Relaxed structures: P63/mmc NbSe2(0001) on Fm-3m CeO2(111)

4 cells of NbSe2(0001) on 3 of CeO2(111), with [2-1-10] along [1-21]; the film is strained by −4.2% and −4.2% in the plane and +2.7% along its normal. The learned potential PET-MAD placed the film on the substrate, for up to three pairs of terminations. DFT then relaxed up to 6 Å on each side of the interface, with the rest of the substrate held and the rest of the film rigid, and the same atoms of each slab alone.

The interface (18 Ce, 8 Nb, 36 O and 16 Se atoms), relaxed in r2SCAN+rVV10:
78
Lattice="0 6.6408 0 -5.7511 -3.3204 0 0 0 43.2" pbc="T T F"
O -3.83 0.001 6.813
O -5.747 3.322 6.813
O -1.913 3.322 6.813
Ce -5.749 1.106 7.568
Ce -1.915 1.106 7.568
Ce -3.832 4.427 7.568
O -5.749 -1.106 8.367
O -1.915 -1.106 8.367
O -3.832 2.215 8.367
O -3.833 -2.213 9.887
O -5.75 1.108 9.887
O -1.916 1.108 9.887
Ce -1.919 -1.105 10.683
Ce -3.836 2.216 10.683
Ce -0.002 2.216 10.683
O -3.834 0 11.458
O 0 0 11.458
O -1.917 3.32 11.458
O -1.917 -1.107 13.02
O -3.834 2.214 13.02
O 0 2.214 13.02
Ce -3.834 0 13.803
Ce 0 0 13.803
Ce -1.917 3.32 13.803
O -3.834 -2.214 14.585
O -1.917 1.107 14.585
O 0 4.427 14.585
O -3.834 0 16.151
O 0 0 16.151
O -1.917 3.32 16.151
Ce -3.834 -2.214 16.933
Ce -1.917 1.107 16.933
Ce 0 4.427 16.933
O -1.917 -1.107 17.716
O -3.834 2.214 17.716
O 0 2.214 17.716
O -5.75 1.107 19.277
O -1.918 1.108 19.277
O -3.834 4.426 19.277
Ce -1.917 -1.107 20.062
Ce -3.834 2.214 20.057
Ce 0 2.213 20.06
O -3.833 -0.006 20.856
O -0.005 0.002 20.855
O -1.914 3.323 20.856
O -1.917 -1.107 22.389
O -3.835 2.214 22.357
O 0 2.213 22.382
Ce -3.836 0.005 23.165
Ce -5.746 3.319 23.165
Ce -1.921 3.315 23.165
O -5.722 1.116 23.898
O -1.941 1.126 23.898
O -3.84 4.396 23.897
Se -3.828 -1.087 26.703
Se -0.94 0.538 26.704
Se -3.832 2.213 26.672
Se -0.977 3.866 26.702
Nb -5.748 -1.107 28.407
Nb -2.865 0.577 28.412
Nb -5.734 2.189 28.411
Nb -2.899 3.869 28.412
Se -3.83 -1.099 30.114
Se -0.949 0.548 30.112
Se -3.832 2.214 30.132
Se -0.964 3.871 30.115
Se -4.783 -2.753 33.129
Se -1.907 -1.093 33.129
Se -4.783 0.567 33.129
Se -1.907 2.228 33.129
Nb -5.742 -1.094 34.831
Nb -2.866 0.566 34.831
Nb -5.742 2.226 34.831
Nb -2.866 3.887 34.831
Se -4.784 -2.752 36.557
Se -1.908 -1.091 36.557
Se -4.784 0.569 36.557
Se -1.908 2.229 36.557

The strained slab of P63/mmc NbSe2(0001) alone (8 Nb and 16 Se atoms), relaxed in r2SCAN+rVV10:
24
Lattice="0 6.6408 0 -5.7511 -3.3204 0 0 0 23.04" pbc="T T F"
Se -3.836 -1.106 6.614
Se -0.961 0.554 6.614
Se -3.835 2.214 6.614
Se -0.96 3.875 6.614
Nb -2.878 0.553 8.34
Nb -0.002 2.214 8.34
Nb -2.878 3.874 8.339
Nb -0.002 5.534 8.339
Se -3.837 -1.108 10.04
Se -0.962 0.553 10.039
Se -3.838 2.213 10.039
Se -0.962 3.873 10.04
Se -4.788 -2.762 12.998
Se -1.913 -1.102 12.998
Se -4.788 0.558 12.998
Se -1.913 2.218 12.998
Nb -5.747 -1.103 14.7
Nb -2.871 0.557 14.7
Nb -5.747 2.217 14.7
Nb -2.871 3.877 14.7
Se -4.789 -2.761 16.426
Se -1.913 -1.101 16.426
Se -4.789 0.559 16.426
Se -1.913 2.22 16.426
